Relaxed surfaces of NbSe4 (P4/mcc)

Miller indices refer to the conventional cell with roughly a = 6.0 Å, c = 6.5 Å. A slab's termination, or an adsorbate's site, needn't be the most stable one. Unless it was free, the lattice is the bulk crystal's, which may come from another functional.

A (110) slab with O added as an adsorbate (4 Nb, 1 O and 16 Se atoms), relaxed in RPBE with the first 12 atoms held:
21
Lattice="6.5649 0 0 0 8.5681 0 0 0 23.0298" pbc="T T F"
Se 0 0.44 6.089
Se 3.282 8.128 6.089
Se 3.282 1.779 6.849
Se 0 6.789 6.849
Nb 1.641 0 8.165
Nb 4.924 0 8.165
Se 0 1.983 8.979
Se 3.282 6.585 8.979
Se 3.282 0.856 10.106
Se 0 7.712 10.106
Se 3.282 3.428 10.424
Se 0 5.14 10.424
Se 3.341 6.324 11.51
Se 0.038 2.289 11.941
Nb 4.902 4.303 12.424
Nb 1.65 4.398 12.46
O 1.05 6.172 13.342
Se 3.275 2.52 13.62
Se 5.866 6.491 13.573
Se 0.001 3.232 14.198
Se 3.312 4.639 14.591

A (110) slab with O added as an adsorbate (4 Nb, 1 O and 16 Se atoms), relaxed in RPBE with the first 12 atoms held:
21
Lattice="6.5649 0 0 0 8.5681 0 0 0 23.0298" pbc="T T F"
Se 0 0.44 6.089
Se 3.282 8.128 6.089
Se 3.282 1.779 6.849
Se 0 6.789 6.849
Nb 1.641 0 8.165
Nb 4.924 0 8.165
Se 0 1.983 8.979
Se 3.282 6.585 8.979
Se 3.282 0.856 10.106
Se 0 7.712 10.106
Se 3.282 3.428 10.424
Se 0 5.14 10.424
Se 3.282 6.297 11.697
Se 6.564 2.254 11.844
Nb 1.647 4.284 12.428
Nb 4.917 4.285 12.428
O 0.002 7.724 12.976
Se 3.282 2.508 13.632
Se 0 6.144 13.604
Se -0.001 3.127 14.176
Se 3.282 4.676 14.531

A (110) slab with CO added as an adsorbate (1 C, 4 Nb, 1 O and 16 Se atoms), relaxed in RPBE with the first 12 atoms held:
22
Lattice="6.5649 0 0 0 8.5681 0 0 0 23.0298" pbc="T T F"
Se 0 0.44 6.089
Se 3.282 8.128 6.089
Se 3.282 1.779 6.849
Se 0 6.789 6.849
Nb 1.641 0 8.165
Nb 4.924 0 8.165
Se 0 1.983 8.979
Se 3.282 6.585 8.979
Se 3.282 0.856 10.106
Se 0 7.712 10.106
Se 3.282 3.428 10.424
Se 0 5.14 10.424
Se 0 2.295 11.605
Se 3.282 6.272 11.606
Nb 1.642 4.283 12.381
Nb 4.923 4.283 12.381
Se 3.283 2.503 13.686
Se 6.564 6.062 13.687
Se 0 3.849 14.461
Se 3.282 4.716 14.462
C 1.855 8.318 17.026
O 1.045 0.522 17.244

A (110) slab with H added as an adsorbate (1 H, 4 Nb and 16 Se atoms), relaxed in RPBE with the first 12 atoms held:
21
Lattice="6.5649 0 0 0 8.5681 0 0 0 23.0298" pbc="T T F"
Se 0 0.44 6.089
Se 3.282 8.128 6.089
Se 3.282 1.779 6.849
Se 0 6.789 6.849
Nb 1.641 0 8.165
Nb 4.924 0 8.165
Se 0 1.983 8.979
Se 3.282 6.585 8.979
Se 3.282 0.856 10.106
Se 0 7.712 10.106
Se 3.282 3.428 10.424
Se 0 5.14 10.424
Se 3.282 6.31 11.631
Se 0 2.262 11.87
Nb 1.624 4.322 12.431
Nb 4.94 4.322 12.431
H 0 7.329 12.612
Se 3.282 2.576 13.633
Se 0 6.227 13.626
Se 0 3.118 14.187
Se 3.282 4.731 14.545

A (110) slab with OH added as an adsorbate (1 H, 4 Nb, 1 O and 16 Se atoms), relaxed in RPBE with the first 12 atoms held:
22
Lattice="6.5649 0 0 0 8.5681 0 0 0 23.0298" pbc="T T F"
Se 0 0.44 6.089
Se 3.282 8.128 6.089
Se 3.282 1.779 6.849
Se 0 6.789 6.849
Nb 1.641 0 8.165
Nb 4.924 0 8.165
Se 0 1.983 8.979
Se 3.282 6.585 8.979
Se 3.282 0.856 10.106
Se 0 7.712 10.106
Se 3.282 3.428 10.424
Se 0 5.14 10.424
Se 3.283 6.283 11.606
Se 0.002 2.219 11.907
Nb 1.637 4.284 12.418
Nb 4.928 4.282 12.417
Se 6.563 6.301 13.205
Se 3.282 2.589 13.702
Se 0.001 3.135 14.193
Se 3.283 4.793 14.508
O 6.559 6.328 15.101
H 6.557 7.28 15.312

A (110) slab with OH added as an adsorbate (1 H, 4 Nb, 1 O and 16 Se atoms), relaxed in RPBE with the first 12 atoms held:
22
Lattice="6.5649 0 0 0 8.5681 0 0 0 23.0298" pbc="T T F"
Se 0 0.44 6.089
Se 3.282 8.128 6.089
Se 3.282 1.779 6.849
Se 0 6.789 6.849
Nb 1.641 0 8.165
Nb 4.924 0 8.165
Se 0 1.983 8.979
Se 3.282 6.585 8.979
Se 3.282 0.856 10.106
Se 0 7.712 10.106
Se 3.282 3.428 10.424
Se 0 5.14 10.424
Se 0.001 2.236 11.726
Se 3.282 6.231 11.783
Nb 1.653 4.218 12.444
Nb 4.917 4.22 12.444
H 0.018 7.783 12.5
Se 3.285 2.366 13.543
O 0.011 7.687 13.476
Se 0.005 5.866 13.876
Se 0.001 3.028 14.177
Se 3.286 4.47 14.571

A (001) slab (6 Nb and 24 Se atoms), relaxed in r2SCAN+rVV10:
30
Lattice="5.9144 0 0 0 5.9144 0 0 0 33.9734" pbc="T T F"
Se 1.103 0.402 7.042
Se 4.817 5.497 7.043
Nb 0.001 5.913 9.242
Se 5.073 2.015 10.546
Se 0.843 3.897 10.547
Se 2.054 0.841 10.588
Se 3.861 5.071 10.59
Nb 0 5.914 12.213
Se 3.881 0.836 13.749
Se 0.833 2.033 13.745
Se 5.082 3.88 13.746
Se 2.034 5.077 13.749
Nb 0 0 15.202
Se 1.938 0.756 16.987
Se 5.158 1.938 16.986
Se 0.756 3.977 16.987
Se 3.976 5.158 16.987
Nb 0 0 18.771
Se 3.881 0.837 20.224
Se 0.832 2.034 20.228
Se 5.081 3.882 20.228
Se 2.033 5.079 20.225
Nb 0 0.001 21.76
Se 2.053 0.844 23.384
Se 5.072 2.018 23.427
Se 0.842 3.899 23.428
Se 3.86 5.073 23.385
Nb 5.913 0.002 24.731
Se 1.098 0.417 26.93
Se 4.812 5.512 26.931

A (110) slab (6 Nb and 24 Se atoms), relaxed in r2SCAN+rVV10:
30
Lattice="6.3978 0 0 0 8.3643 0 0 0 27.1192" pbc="T T F"
Se 0 0.396 7.469
Se 3.199 7.969 7.469
Se 3.199 1.776 8.287
Se 0 6.589 8.287
Nb 1.599 0 9.541
Nb 4.798 0 9.541
Se 0 2.055 10.185
Se 3.199 6.309 10.185
Se 3.199 0.816 11.546
Se 0 7.548 11.546
Se 3.199 3.271 11.584
Se 0 5.093 11.584
Se 0 2.234 12.671
Se 3.199 6.131 12.671
Nb 1.599 4.182 13.56
Nb 4.798 4.182 13.56
Se 3.199 2.234 14.448
Se 0 6.131 14.448
Se 0 3.271 15.535
Se 3.199 5.093 15.535
Se 0 0.816 15.573
Se 3.199 7.548 15.573
Se 3.199 2.055 16.934
Se 0 6.309 16.934
Nb 1.599 0 17.578
Nb 4.798 0 17.578
Se 0 1.776 18.832
Se 3.199 6.589 18.832
Se 3.199 0.396 19.65
Se 0 7.969 19.65

A (312) slab (14 Nb and 56 Se atoms), relaxed in r2SCAN+rVV10:
70
Lattice="10.5306 0 0 -2.7567 13.1626 0 0 0 26.573" pbc="T T F"
Se 7.94 2.685 7.443
Se 6.489 9.875 7.385
Se 10.103 0.019 7.709
Se 0.034 6.137 7.825
Se 8.284 8.553 8.071
Se 1.55 4.366 8.16
Nb 9.664 3.949 8.674
Se 4.704 7.226 8.825
Nb 8.111 11.07 8.994
Se 7.189 4.802 9.06
Se -0.405 12.544 9.206
Se 5.232 1.478 9.279
Se -0.295 1.542 9.545
Se 4.241 12.968 9.499
Nb 6.481 8.838 10.025
Nb 7.589 2.286 10.116
Se 3.872 9.064 10.09
Se 6.345 11.436 10.644
Se 1.311 11.618 10.704
Se -1.505 9.55 10.933
Se 7.211 6.436 10.975
Se 4.106 4.261 11.109
Se 9.399 4.164 11.202
Se 1.926 6.491 11.191
Nb 4.679 6.908 11.424
Nb 5.665 0.461 11.685
Se 6.008 3.103 12.079
Se 0.801 3.041 12.161
Se 8.237 0.933 12.344
Se 3.07 0.971 12.316
Se 3.359 11.121 12.523
Se 5.969 8.825 12.69
Se -1.703 11.144 12.75
Se 2.795 7.458 13.133
Nb 2.376 4.859 13.263
Nb 0.946 11.782 13.31
Se 0.527 9.183 13.44
Se 5.025 5.497 13.823
Se 7.883 7.816 13.883
Se -0.038 5.52 14.05
Se 8.372 2.546 14.229
Se 3.009 2.508 14.257
Se 5.277 0.437 14.412
Se 0.071 0.375 14.494
Nb 0.414 3.017 14.888
Nb -1.357 9.733 15.149
Se 1.396 10.15 15.382
Se 4.453 12.477 15.371
Se -0.784 12.38 15.464
Se 4.827 7.091 15.64
Se 6.641 10.205 15.598
Se 2.011 5.024 15.869
Se 7.507 5.205 15.929
Nb 9.02 1.193 16.457
Se -0.55 7.577 16.483
Nb 7.372 7.803 16.548
Se 6.373 1.936 17.028
Se 9.611 3.673 17.074
Se 0.847 2 17.294
Se 3.727 4.097 17.367
Se 6.663 11.839 17.513
Nb 5.741 5.572 17.579
Se -1.382 9.415 17.748
Nb 4.188 12.692 17.899
Se 1.772 12.275 18.413
Se 5.569 8.088 18.502
Se 3.288 10.504 18.748
Se 6.506 3.46 18.864
Se 8.669 0.793 19.13
Se 7.363 6.766 19.188

A (312) slab (22 Nb and 88 Se atoms), relaxed in r2SCAN+rVV10:
110
Lattice="10.5306 0 0 -2.7567 13.1626 0 0 0 33.0314" pbc="T T F"
Se 8.013 2.828 7.404
Se 6.2 10.065 7.441
Se 10.16 0.226 7.699
Se -0.093 6.332 7.832
Se 7.989 8.66 7.962
Nb 9.536 4.149 8.754
Se 1.564 5.053 8.885
Se 4.543 7.374 8.934
Nb 7.997 11.165 8.945
Se 7.078 4.956 9.142
Se -0.482 12.612 9.145
Se 5.227 1.58 9.225
Se 4.225 13.106 9.411
Se -0.306 1.734 9.563
Nb 7.588 2.41 10.094
Nb 6.332 8.965 10.055
Se 3.722 9.295 10.327
Se 1.282 11.707 10.6
Se -1.568 9.537 10.727
Se 6.362 11.572 10.676
Se 7.052 6.549 11.028
Se 1.891 6.362 11.118
Se 9.273 4.238 11.276
Se 4.055 4.402 11.284
Nb 4.526 7.105 11.519
Nb 5.658 0.503 11.62
Se 5.993 3.118 12.118
Se 0.725 3.117 12.246
Se 3.099 0.89 12.274
Se 8.204 0.989 12.294
Se 3.471 11.181 12.435
Se 5.962 8.922 12.73
Se -1.541 11.009 12.68
Se 0.704 9.003 12.914
Nb 1.01 11.643 13.269
Nb 2.276 4.905 13.373
Se 2.704 7.604 13.523
Se 4.858 5.663 13.869
Se 7.928 7.843 13.906
Se -0.194 5.509 13.996
Se 2.974 2.508 14.187
Se 8.382 2.503 14.276
Se 5.34 0.359 14.369
Se 0.111 0.407 14.472
Nb 0.419 3.046 14.911
Nb -0.922 9.68 14.913
Se -0.656 12.301 15.301
Se 4.553 12.447 15.428
Se 1.62 10.236 15.502
Se 7.043 10.124 15.616
Se -0.401 7.227 15.843
Se 5.033 7.121 15.888
Se 2.037 4.913 15.982
Se 7.303 5.056 16.114
Nb 9.053 1.143 16.452
Nb 7.556 7.651 16.579
Se 9.306 3.738 16.917
Se 4.042 3.88 17.049
Se 1.045 1.673 17.144
Se 6.479 1.566 17.188
Se 6.809 11.832 17.416
Se 1.702 11.72 17.529
Se -1.231 9.51 17.603
Se 3.978 9.655 17.731
Nb 5.66 5.747 18.121
Nb 4.244 12.276 18.118
Se 5.968 8.387 18.56
Se 0.739 8.434 18.662
Se 3.105 6.285 18.845
Se 8.227 6.29 18.755
Se 6.273 3.284 19.035
Se 8.681 0.95 19.126
Se 1.221 3.131 19.162
Se 3.375 1.19 19.508
Nb 3.802 3.889 19.658
Nb 2.311 10.314 19.762
Se 2.618 12.953 20.118
Se -2.64 13.035 20.302
Se 4.863 10.947 20.351
Se -0.149 10.776 20.597
Se 8.405 7.805 20.737
Se 5.354 5.676 20.785
Se 2.98 7.904 20.758
Se 0.085 5.676 20.913
Nb 0.421 8.29 21.412
Nb 1.553 1.689 21.512
Se 2.023 4.392 21.747
Se 7.336 4.556 21.755
Se 4.187 2.432 21.914
Se 9.557 2.244 22.003
Se 4.89 12.419 22.304
Se 2.04 10.249 22.431
Se 7.49 10.384 22.355
Se -0.4 12.661 22.705
Nb 9.021 6.383 22.938
Nb 7.521 12.991 22.977
Se 6.384 7.06 23.469
Se -0.904 8.85 23.62
Se 0.851 7.214 23.807
Se 9.531 3.838 23.889
Se 3.804 9.344 23.886
Se 1.536 1.42 24.097
Se 4.515 3.74 24.146
Nb 5.856 10.791 24.087
Nb 7.073 4.645 24.278
Se 8.62 0.134 25.07
Se 6.172 2.462 25.2
Se 6.449 8.567 25.332
Se 8.596 5.966 25.628
Se 7.652 11.891 25.59

A (311) slab (12 Nb and 48 Se atoms), relaxed in r2SCAN+rVV10:
60
Lattice="8.7128 0 0 3.3318 14.3085 0 0 0 26.9094" pbc="T T F"
Se 8.284 1.716 7.13
Se 1.007 3.44 7.751
Se 2.599 0.083 7.898
Se 5.051 2.561 8.083
Se 7.672 11.735 8.957
Nb 7.391 3.151 9.087
Se 9.202 13.575 9.217
Nb 1.237 1.452 9.545
Se 10.597 10.294 9.637
Se 4.289 13.118 9.637
Se 5.935 5.052 9.857
Se 3.762 2.245 10.073
Nb 6.8 13.826 10.339
Se 7.426 1.267 10.584
Se 9.293 3.945 10.681
Se 3.68 7.683 10.85
Se 5.229 9.736 11.056
Nb 9.079 11.855 11.192
Se 9.036 9.171 11.253
Se 7.01 6.646 11.362
Se 2.977 12.493 11.778
Se 1.815 0.819 12.053
Nb 2.734 9.867 12.054
Se 6.592 11.812 12.078
Se 8.594 14.236 12.37
Se 8.206 3.552 12.834
Se 1.454 5.919 12.971
Nb 5.149 7.839 12.978
Se 3.017 2.689 13.172
Se 5.069 5.236 13.368
Se 7.659 8.497 13.542
Se 9.711 11.044 13.737
Nb 7.579 5.894 13.931
Se 2.561 7.814 13.939
Se 4.522 10.182 14.075
Se 7.465 13.806 14.54
Se 6.135 1.922 14.831
Nb 1.281 3.867 14.856
Se 10.912 12.915 14.857
Se 1.038 1.241 15.132
Se 5.717 7.087 15.547
Nb 3.648 1.878 15.717
Se 3.691 4.563 15.657
Se 7.499 3.997 15.853
Se 9.048 6.051 16.059
Se 3.434 9.788 16.229
Se 5.302 12.467 16.325
Nb 9.26 14.216 16.571
Se 8.966 11.488 16.836
Se 6.793 8.681 17.052
Se 8.439 0.616 17.272
Se 2.131 3.439 17.273
Nb 11.491 12.282 17.364
Se 3.526 0.158 17.692
Nb 5.337 10.583 17.823
Se 5.055 1.998 17.953
Se 7.677 11.173 18.827
Se 10.128 13.651 19.011
Se 3.008 10.294 19.159
Se 4.444 12.017 19.779

A (221) slab (12 Nb and 48 Se atoms), relaxed in r2SCAN+rVV10:
60
Lattice="8.3643 0 0 4.1821 13.4617 0 0 0 28.4963" pbc="T T F"
Se 0.422 0.604 7.505
Se 6.567 0.632 8.222
Se 8.103 3.937 8.264
Se 1.85 3.637 9.186
Se 10.574 10.551 9.191
Se 8.876 7.085 9.419
Nb 4.059 12.349 9.381
Se 5.101 10.097 9.804
Nb 8.347 1.854 9.884
Se 6.677 6.767 10.059
Se 2.012 0.077 10.202
Se 7.491 10.226 10.361
Nb 8.375 4.746 10.758
Se 6.271 3.173 10.943
Se 9.158 13.17 11.408
Se 10.364 9.797 11.491
Se 11.645 13.303 11.516
Nb 8.316 8.176 11.813
Se 10.302 6.257 11.926
Se 9.108 2.768 12.311
Se 3.231 2.71 12.486
Se 6.3 12.804 12.569
Nb 8.32 11.047 12.816
Se 7.542 5.907 13.117
Se 6.301 9.303 13.056
Se 5.08 5.919 13.223
Se 5.993 2.438 13.362
Nb 4.158 0.436 13.758
Se 9.189 8.928 14.159
Se 10.321 12.266 14.171
Se 2.225 5.562 14.325
Se 3.357 8.9 14.337
Nb 4.206 3.931 14.739
Se 2.371 1.929 15.134
Se 7.466 11.909 15.273
Se 6.246 8.525 15.44
Se 5.005 11.922 15.379
Nb 4.227 6.782 15.681
Se 6.247 5.024 15.928
Se 5.133 1.657 16.01
Se 7.62 1.599 16.185
Se 10.609 11.571 16.57
Nb 4.231 9.652 16.684
Se 9.266 4.525 16.98
Se 10.547 8.032 17.005
Se 3.388 4.658 17.088
Se 2.094 1.194 17.553
Nb 4.171 13.083 17.738
Se 5.055 7.603 18.135
Se 6.352 4.29 18.294
Se 5.869 11.062 18.438
Nb 8.381 2.513 18.613
Se 7.446 7.732 18.692
Nb 8.488 5.479 19.115
Se 3.67 10.744 19.077
Se 6.514 0.73 19.311
Se 10.336 7.277 19.305
Se 0.261 0.43 20.233
Se 1.797 3.735 20.274
Se 7.942 3.763 20.992

A (100) slab (6 Nb and 24 Se atoms), relaxed in r2SCAN+rVV10:
30
Lattice="5.9144 0 0 0 6.3978 0 0 0 30.6117" pbc="T T F"
Se 0.431 0 7.447
Se 5.483 3.199 7.447
Se 4.018 0 8.466
Se 1.897 3.199 8.466
Nb 0 1.599 9.484
Nb 0 4.798 9.484
Se 1.991 0 10.26
Se 3.924 3.199 10.26
Se 4.976 0 11.468
Se 0.938 3.199 11.468
Se 0.771 0 13.27
Se 5.143 3.199 13.27
Se 3.924 0 14.499
Se 1.991 3.199 14.499
Nb 0 1.599 15.306
Nb 0 4.798 15.306
Se 1.991 0 16.113
Se 3.924 3.199 16.113
Se 5.143 0 17.342
Se 0.771 3.199 17.342
Se 0.938 0 19.143
Se 4.976 3.199 19.143
Se 3.924 0 20.352
Se 1.991 3.199 20.352
Nb 0 1.599 21.127
Nb 0 4.798 21.127
Se 1.897 0 22.145
Se 4.018 3.199 22.145
Se 5.483 0 23.164
Se 0.431 3.199 23.164

A (213) slab (14 Nb and 56 Se atoms), relaxed in r2SCAN+rVV10:
70
Lattice="10.5306 0 0 3.3218 12.8011 0 0 0 26.2686" pbc="T T F"
Se 9.694 7.654 6.562
Se 9.788 9.87 7.341
Se 4.535 10.32 7.34
Se 3.208 6.884 7.472
Se 4.356 12.652 7.514
Se 7.746 5.264 7.824
Se 6.805 3.101 7.874
Nb 11.645 8.02 8.12
Se 5.208 0.128 8.714
Nb 6.334 11.779 8.815
Se 11.811 5.603 9.063
Se 7.918 9.719 9.088
Se 2.789 9.789 9.065
Se 10.67 2.494 9.302
Nb 8.455 3.701 9.629
Se 5.697 7.374 10.091
Nb 3.071 7.287 10.199
Se 8.895 1.22 10.309
Se 4.77 5.234 10.408
Se 11.126 8.471 10.496
Se 3.215 0.916 10.567
Se 9.993 5.422 10.734
Se 5.777 10.453 10.805
Se 10.735 11.141 11.047
Nb 8.17 11.586 11.066
Se 6.615 0.52 12.008
Nb 10.255 2.891 11.963
Se 1.257 0.71 12.141
Se 7.594 3.68 12.051
Se 2.218 3.707 12.184
Se 3.473 8.773 12.279
Se 2.349 6.21 12.506
Se 8.536 9.318 12.53
Nb 4.957 6.723 12.603
Se 7.558 6.045 12.667
Se 7.424 11.929 13.602
Se 6.447 8.655 13.738
Nb 10.025 11.25 13.666
Se 12.634 11.763 13.763
Se 11.51 9.2 13.99
Se 9.442 1.465 14.085
Se 10.403 4.462 14.127
Se 4.067 1.491 14.218
Nb 1.405 2.28 14.305
Se 5.046 4.652 14.261
Nb 6.813 6.387 15.203
Se 4.247 6.832 15.221
Se 9.206 7.52 15.463
Se 4.99 12.551 15.534
Se 8.446 4.256 15.701
Se 3.857 9.502 15.773
Se 10.213 12.739 15.861
Se 2.766 3.952 15.96
Nb 11.912 10.686 16.07
Se 9.286 10.599 16.177
Nb 3.206 1.471 16.639
Se 0.99 2.678 16.966
Se 12.194 8.184 17.203
Se 7.064 8.254 17.181
Se 13.702 12.37 17.206
Nb 8.649 6.194 17.454
Se 6.452 5.043 17.554
Nb 3.337 9.953 18.149
Se 4.856 2.071 18.395
Se 7.237 12.709 18.445
Se 10.627 5.321 18.755
Se 11.775 11.089 18.797
Se 10.447 7.653 18.928
Se 5.194 8.103 18.928
Se 5.288 10.319 19.707

A (213) slab (22 Nb and 88 Se atoms), relaxed in r2SCAN+rVV10:
110
Lattice="10.5306 0 0 3.3218 12.8011 0 0 0 32.9094" pbc="T T F"
Se 9.619 7.702 6.49
Se 9.68 9.913 7.279
Se 4.468 10.304 7.357
Se 4.4 12.647 7.406
Se 3.133 6.974 7.488
Se 6.673 3.094 7.867
Se 7.581 5.273 7.852
Nb 11.546 8.068 8.08
Se 5.169 0.118 8.69
Nb 6.289 11.758 8.826
Se 7.883 9.712 9.026
Se 2.657 9.877 9.018
Se 11.678 5.659 9.06
Se 10.621 2.513 9.253
Nb 8.37 3.673 9.588
Nb 2.869 7.399 10.21
Se 5.494 7.586 10.157
Se 8.886 1.193 10.26
Se 4.616 5.39 10.356
Se 10.937 8.485 10.447
Se 3.23 0.928 10.536
Se 9.856 5.429 10.712
Se 5.69 10.522 10.843
Se 10.741 11.13 10.958
Nb 8.147 11.561 11.051
Nb 10.212 2.896 11.916
Se 6.576 0.508 11.981
Se 7.538 3.655 11.976
Se 1.271 0.769 12.137
Se 2.168 3.752 12.083
Se 3.255 9.026 12.307
Se 8.497 9.254 12.392
Se 2.147 6.179 12.521
Nb 4.66 6.875 12.536
Se 7.264 6.082 12.704
Nb 9.957 11.141 13.44
Se 7.428 11.859 13.643
Se 6.454 8.571 13.757
Se 12.593 11.831 13.834
Se 11.733 9.115 13.93
Se 9.474 1.518 14.079
Se 10.355 4.448 14.077
Se 5.083 4.701 14.093
Se 4.069 1.479 14.178
Nb 1.466 2.358 14.274
Se 4.337 7.302 15.246
Nb 6.893 6.392 15.357
Se 9.396 7.249 15.375
Se 3.099 4.153 15.5
Se 8.377 4.222 15.589
Se 1.789 0.01 15.662
Se 10.422 12.587 15.692
Se 9.618 9.745 15.769
Se 4.137 9.711 15.975
Nb 12.192 10.534 16.211
Nb 3.355 1.827 16.698
Se 0.88 2.65 16.934
Se 5.93 2.617 17.141
Se 3.228 12.351 17.247
Se 8.448 12.576 17.217
Se 7.171 8.139 17.321
Se 12.448 8.208 17.409
Se 6.152 5.112 17.534
Nb 8.655 5.97 17.552
Se 11.211 5.059 17.663
Nb 3.551 10.003 18.636
Se 11.479 10.883 18.731
Se 10.464 7.66 18.816
Se 5.193 7.914 18.833
Se 6.074 10.843 18.83
Se 3.815 3.246 18.979
Se 2.955 0.53 19.076
Se 9.094 3.79 19.152
Se 8.12 0.502 19.266
Nb 5.591 1.221 19.469
Se 8.284 6.279 20.205
Nb 10.888 5.487 20.373
Se 2.87 6.182 20.388
Se 7.05 3.107 20.518
Se 1.762 3.335 20.603
Se 2.849 8.61 20.827
Se 3.746 11.592 20.772
Se 8.009 8.706 20.933
Se 8.972 11.854 20.928
Nb 5.336 9.465 20.993
Nb 7.401 0.8 21.858
Se 4.807 1.231 21.951
Se 9.858 1.839 22.066
Se 5.691 6.932 22.197
Se 12.318 11.434 22.373
Se 4.611 3.877 22.463
Se 10.932 6.971 22.553
Se 6.662 11.168 22.649
Nb 2.148 4.963 22.7
Se 10.054 4.776 22.752
Nb 7.178 8.688 23.322
Se 4.926 9.849 23.656
Se 3.87 6.702 23.85
Se 2.361 2.484 23.891
Se 7.665 2.649 23.883
Nb 9.259 0.603 24.083
Se 10.378 12.243 24.22
Nb 4.002 4.293 24.829
Se 8.875 9.267 25.043
Se 7.967 7.088 25.057
Se 1.884 5.387 25.422
Se 3.939 12.515 25.503
Se 0.55 2.057 25.552
Se 5.868 2.448 25.63
Se 5.929 4.66 26.419

A (102) slab (8 Nb and 32 Se atoms), relaxed in r2SCAN+rVV10:
40
Lattice="5.9144 0 0 0 13.4482 0 0 0 25.2648" pbc="T T F"
Se 5.078 1.464 6.591
Se 0.837 8.188 6.591
Se 1.391 0.921 7.101
Se 4.524 7.645 7.101
Nb 0.145 2.373 8.695
Nb 5.769 9.097 8.695
Se 0.533 4.812 8.821
Se 5.381 11.536 8.821
Se 3.925 3.799 9.42
Se 1.99 10.523 9.42
Se 2.112 2.315 10.351
Se 3.803 9.039 10.351
Se 5.072 1.257 10.792
Se 0.842 7.981 10.792
Nb 0.001 3.859 11.314
Nb 5.914 10.583 11.314
Se 5.101 6.368 11.66
Se 0.814 13.092 11.66
Se 2.04 5.303 12.224
Se 3.874 12.027 12.224
Se 3.874 3.828 13.041
Se 2.04 10.552 13.041
Se 0.814 2.763 13.605
Se 5.101 9.487 13.605
Nb 5.914 5.272 13.951
Nb 0.001 11.996 13.951
Se 5.072 1.15 14.473
Se 0.842 7.874 14.473
Se 2.112 0.092 14.914
Se 3.803 6.816 14.914
Se 1.99 5.332 15.845
Se 3.925 12.056 15.845
Se 5.381 4.319 16.444
Se 0.533 11.043 16.444
Nb 0.145 0.034 16.57
Nb 5.769 6.758 16.57
Se 1.391 1.486 18.164
Se 4.524 8.21 18.164
Se 5.078 0.943 18.674
Se 0.837 7.667 18.674

A (210) slab (8 Nb and 32 Se atoms), relaxed in r2SCAN+rVV10 with the first 16 atoms held:
40
Lattice="6.3978 0 0 0 13.2251 0 0 0 27.0191" pbc="T T F"
Se 3.199 10.751 11.694
Se 3.199 7.442 12.016
Nb 1.599 5.29 12.187
Nb 4.798 5.29 12.187
Se 3.199 3.138 12.358
Se 3.199 13.054 12.68
Se 0 1.428 13.213
Se 0 11.606 13.404
Se 0 6.909 13.615
Se 0 3.862 13.806
Se 3.199 5.461 14.339
Se 3.199 2.152 14.661
Nb 1.599 0 14.832
Nb 4.798 0 14.832
Se 3.199 11.073 15.003
Se 3.199 7.764 15.325
Se 3.199 10.752 7.579
Se 0 11.56 7.803
Se 0 9.239 7.875
Se 3.199 12.607 8.964
Se 3.199 8.343 9.729
Nb 1.562 10.525 9.657
Nb 4.836 10.525 9.657
Se 3.199 4.915 10.154
Se 0 3.978 10.54
Se 0 6.524 10.453
Se 0 12.286 10.974
Se 0 9.113 11.235
Se 0 9.402 15.784
Se 0 6.229 16.046
Se 0 1.312 16.479
Se 0 11.991 16.566
Se 3.199 0.375 16.865
Se 3.199 10.172 17.29
Nb 1.562 7.99 17.362
Nb 4.836 7.99 17.362
Se 3.199 5.908 18.055
Se 0 9.276 19.144
Se 0 6.955 19.217
Se 3.199 7.764 19.44
